Relaxed surfaces of LaAl2AcO6 (Fm-3m)

Miller indices refer to the conventional cell with roughly a = 7.7 Å. A slab's termination, or an adsorbate's site, needn't be the most stable one. Unless it was free, the lattice is the bulk crystal's, which may come from another functional.

A (110) slab (4 Ac, 8 Al, 4 La and 24 O atoms), relaxed in r2SCAN:
40
Lattice="5.4109 0 0 0 7.6522 0 0 0 26.6218" pbc="T T F"
O 3.788 1.998 8.22
O 1.622 5.654 8.22
Ac 2.705 0 9.104
O 0 0 9.223
La 2.705 3.826 9.17
O 0 3.826 9.285
Al 5.197 1.933 9.356
Al 0.213 5.72 9.356
O 1.462 1.919 10.317
O 3.949 5.733 10.317
O 4.19 1.86 10.858
O 1.221 5.792 10.858
O 2.705 0 11.932
Al 2.692 1.905 11.94
O 2.705 3.826 11.926
Al 2.719 5.747 11.94
La 0 0 11.952
Ac 0 3.826 11.979
O 1.208 1.873 13.119
O 4.203 5.779 13.119
O 3.913 1.953 13.503
O 1.498 5.699 13.503
Ac 2.705 0 14.643
O 0 0 14.696
Al 5.397 1.921 14.682
O 0 3.826 14.69
La 2.705 3.826 14.67
Al 0.014 5.731 14.682
O 1.484 1.966 15.764
O 3.927 5.686 15.764
O 4.168 1.907 16.305
O 1.243 5.745 16.305
O 2.705 0 17.337
Al 2.492 1.893 17.266
Al 2.919 5.759 17.266
O 2.705 3.826 17.399
La 0 0 17.452
Ac 0 3.826 17.518
O 1.083 1.828 18.401
O 4.328 5.824 18.401

A (110) slab (4 Ac, 8 Al, 4 La and 24 O atoms), relaxed in r2SCAN with the first 20 atoms held:
40
Lattice="5.4109 0 0 0 7.6522 0 0 0 25.2691" pbc="T T F"
O 1.353 1.913 10.605
O 4.058 1.913 10.605
O 1.353 5.739 10.605
O 4.058 5.739 10.605
O 0 0 11.958
Ac 2.705 0 11.958
Al 0 1.913 11.958
O 0 3.826 11.958
La 2.705 3.826 11.958
Al 0 5.739 11.958
O 1.353 1.913 13.311
O 4.058 1.913 13.311
O 1.353 5.739 13.311
O 4.058 5.739 13.311
La 0 0 14.664
O 2.705 0 14.664
Al 2.705 1.913 14.664
Ac 0 3.826 14.664
O 2.705 3.826 14.664
Al 2.705 5.739 14.664
O 1.353 1.874 8.017
O 4.057 1.874 8.017
O 1.353 5.778 8.017
O 4.057 5.778 8.017
Ac 0 3.826 8.73
La 0 0 8.752
Al 2.705 1.908 9.252
Al 2.705 5.744 9.252
O 2.705 0 9.4
O 2.705 3.826 9.443
O 1.409 1.924 16.144
O 4.002 1.924 16.144
O 1.409 5.728 16.144
O 4.002 5.728 16.144
La 2.705 3.826 17.239
O 0 0 17.312
Al 0 1.933 17.348
Al 0 5.719 17.348
Ac 2.705 0 17.373
O 0 3.826 17.377

A (211) slab (7 Ac, 14 Al, 7 La and 42 O atoms), relaxed in r2SCAN:
70
Lattice="5.4109 0 0 0 13.2539 0 0 0 26.7339" pbc="T T F"
O 0.1 4.458 7.633
O 5.065 10.993 7.794
Ac 5.316 2.347 8.541
La 0.012 8.958 8.65
O 2.778 2.5 8.847
O 2.316 9.006 8.794
Al 5.331 5.592 8.878
Al 5.354 12.227 8.941
O 1.3 0.049 9.23
O 4.026 6.706 9.263
O 1.299 6.505 9.506
O 4.026 13.247 9.503
Al 2.622 1.137 10.125
Al 2.644 7.723 10.099
O 5.142 4.381 10.246
Ac 2.686 11.026 10.226
La 2.602 4.375 10.278
O 0.111 11.103 10.348
O 1.205 2.225 10.925
O 4.059 8.895 10.865
O 3.969 2.127 11.15
O 1.312 8.787 11.181
Al 5.31 3.285 11.799
O 2.773 6.618 11.75
Ac 5.34 6.675 11.82
Al 5.361 9.935 11.828
O 2.451 13.231 11.763
La 5.34 0.072 11.853
O 1.294 4.438 12.484
O 3.984 11.089 12.511
O 3.995 4.374 12.682
O 1.303 10.967 12.709
O 0.03 2.209 13.367
Ac 2.621 2.209 13.367
Al 2.635 5.535 13.362
La 2.624 8.836 13.367
O 5.146 8.836 13.367
Al 2.635 12.136 13.372
O 1.303 6.705 14.025
O 3.995 0.044 14.052
O 3.984 6.583 14.223
O 1.294 13.234 14.249
Al 5.31 1.133 14.935
La 5.34 4.346 14.881
Al 5.361 7.737 14.906
Ac 5.34 10.997 14.914
O 2.451 4.441 14.971
O 2.773 11.054 14.984
O 3.969 2.291 15.584
O 1.312 8.885 15.553
O 1.205 2.193 15.809
O 4.059 8.777 15.869
O 0.111 6.569 16.386
La 2.602 0.043 16.456
O 5.142 0.037 16.488
Ac 2.686 6.645 16.508
Al 2.622 3.281 16.609
Al 2.644 9.949 16.635
O 4.026 4.425 17.231
O 1.299 11.167 17.228
O 1.3 4.369 17.503
O 4.026 10.966 17.471
Al 5.354 5.445 17.793
O 2.778 1.918 17.887
O 2.316 8.666 17.94
Al 5.331 12.08 17.856
La 0.012 8.714 18.084
Ac 5.316 2.071 18.193
O 5.065 6.679 18.94
O 0.1 13.214 19.101
